Relaxed structures: TaTi3C4

In TaTi3C4, every Ti atom was replaced by Zr, Nb or Hf. Each began in the structure of TaTi3C4, and the atoms and the lattice relaxed within its symmetry.

TaTi3C4 (Pm-3m), relaxed in WC (Quantum ESPRESSO):
{"group": "Pm-3m", "cell": {"a": 4.343}, "sites": [["C", "1b", 0.5, 0.5, 0.5], ["C", "3d", 0, 0, 0.5], ["Ta", "1a", 0, 0, 0], ["Ti", "3c", 0, 0.5, 0.5]]}

TaTi3C4 (Pm-3m), relaxed in r2SCAN-L (VASP):
{"group": "Pm-3m", "cell": {"a": 4.373}, "sites": [["C", "1b", 0.5, 0.5, 0.5], ["C", "3d", 0, 0, 0.5], ["Ta", "1a", 0, 0, 0], ["Ti", "3c", 0, 0.5, 0.5]]}

TaZr3C4 (Pm-3m), relaxed in WC (Quantum ESPRESSO):
{"group": "Pm-3m", "cell": {"a": 4.615}, "sites": [["C", "1b", 0.5, 0.5, 0.5], ["C", "3d", 0, 0, 0.5], ["Ta", "1a", 0, 0, 0], ["Zr", "3c", 0, 0.5, 0.5]]}

TaZr3C4 (Pm-3m), relaxed in r2SCAN+SOC (our DFT code):
{"group": "Pm-3m", "cell": {"a": 4.639}, "sites": [["C", "1b", 0.5, 0.5, 0.5], ["C", "3d", 0, 0, 0.5], ["Ta", "1a", 0, 0, 0], ["Zr", "3c", 0, 0.5, 0.5]]}

TaZr3C4 (Pm-3m), relaxed in r2SCAN-L (VASP):
{"group": "Pm-3m", "cell": {"a": 4.643}, "sites": [["C", "1b", 0.5, 0.5, 0.5], ["C", "3d", 0, 0, 0.5], ["Ta", "1a", 0, 0, 0], ["Zr", "3c", 0, 0.5, 0.5]]}

TaNb3C4 (Pm-3m), relaxed in WC (Quantum ESPRESSO):
{"group": "Pm-3m", "cell": {"a": 4.458}, "sites": [["C", "1b", 0.5, 0.5, 0.5], ["C", "3d", 0, 0, 0.5], ["Nb", "3c", 0, 0.5, 0.5], ["Ta", "1a", 0, 0, 0]]}

TaNb3C4 (Pm-3m), relaxed in r2SCAN+SOC (our DFT code):
{"group": "Pm-3m", "cell": {"a": 4.477}, "sites": [["C", "1b", 0.5, 0.5, 0.5], ["C", "3d", 0, 0, 0.5], ["Nb", "3c", 0, 0.5, 0.5], ["Ta", "1a", 0, 0, 0]]}

TaNb3C4 (Pm-3m), relaxed in r2SCAN-L (VASP):
{"group": "Pm-3m", "cell": {"a": 4.484}, "sites": [["C", "1b", 0.5, 0.5, 0.5], ["C", "3d", 0, 0, 0.5], ["Nb", "3c", 0, 0.5, 0.5], ["Ta", "1a", 0, 0, 0]]}

TaHf3C4 (Pm-3m), relaxed in WC (Quantum ESPRESSO):
{"group": "Pm-3m", "cell": {"a": 4.57}, "sites": [["C", "1b", 0.5, 0.5, 0.5], ["C", "3d", 0, 0, 0.5], ["Hf", "3c", 0, 0.5, 0.5], ["Ta", "1a", 0, 0, 0]]}

TaHf3C4 (Pm-3m), relaxed in r2SCAN+SOC (our DFT code):
{"group": "Pm-3m", "cell": {"a": 4.585}, "sites": [["C", "1b", 0.5, 0.5, 0.5], ["C", "3d", 0, 0, 0.5], ["Hf", "3c", 0, 0.5, 0.5], ["Ta", "1a", 0, 0, 0]]}

TaHf3C4 (Pm-3m), relaxed in r2SCAN-L (VASP):
{"group": "Pm-3m", "cell": {"a": 4.591}, "sites": [["C", "1b", 0.5, 0.5, 0.5], ["C", "3d", 0, 0, 0.5], ["Hf", "3c", 0, 0.5, 0.5], ["Ta", "1a", 0, 0, 0]]}

TaZr3C4 (Pm-3m), held on the lattice of TaTi3C4, relaxed in r2SCAN (our DFT code):
{"group": "Pm-3m", "cell": {"a": 4.366}, "sites": [["C", "1b", 0.5, 0.5, 0.5], ["C", "3d", 0, 0, 0.5], ["Ta", "1a", 0, 0, 0], ["Zr", "3c", 0, 0.5, 0.5]]}

TaZr3C4 (Pm-3m), held on the lattice of TaTi3C4, relaxed in PBEsol (our DFT code):
{"group": "Pm-3m", "cell": {"a": 4.335}, "sites": [["C", "1b", 0.5, 0.5, 0.5], ["C", "3d", 0, 0, 0.5], ["Ta", "1a", 0, 0, 0], ["Zr", "3c", 0, 0.5, 0.5]]}

TaZr3C4 (Pm-3m), held on the lattice of TaTi3C4, relaxed in WC (Quantum ESPRESSO):
{"group": "Pm-3m", "cell": {"a": 4.343}, "sites": [["C", "1b", 0.5, 0.5, 0.5], ["C", "3d", 0, 0, 0.5], ["Ta", "1a", 0, 0, 0], ["Zr", "3c", 0, 0.5, 0.5]]}

TaZr3C4 (Pm-3m), held on the lattice of TaTi3C4, relaxed in r2SCAN+SOC (our DFT code):
{"group": "Pm-3m", "cell": {"a": 4.365}, "sites": [["C", "1b", 0.5, 0.5, 0.5], ["C", "3d", 0, 0, 0.5], ["Ta", "1a", 0, 0, 0], ["Zr", "3c", 0, 0.5, 0.5]]}

TaZr3C4 (Pm-3m), held on the lattice of TaTi3C4, relaxed in r2SCAN-L (VASP):
{"group": "Pm-3m", "cell": {"a": 4.373}, "sites": [["C", "1b", 0.5, 0.5, 0.5], ["C", "3d", 0, 0, 0.5], ["Ta", "1a", 0, 0, 0], ["Zr", "3c", 0, 0.5, 0.5]]}
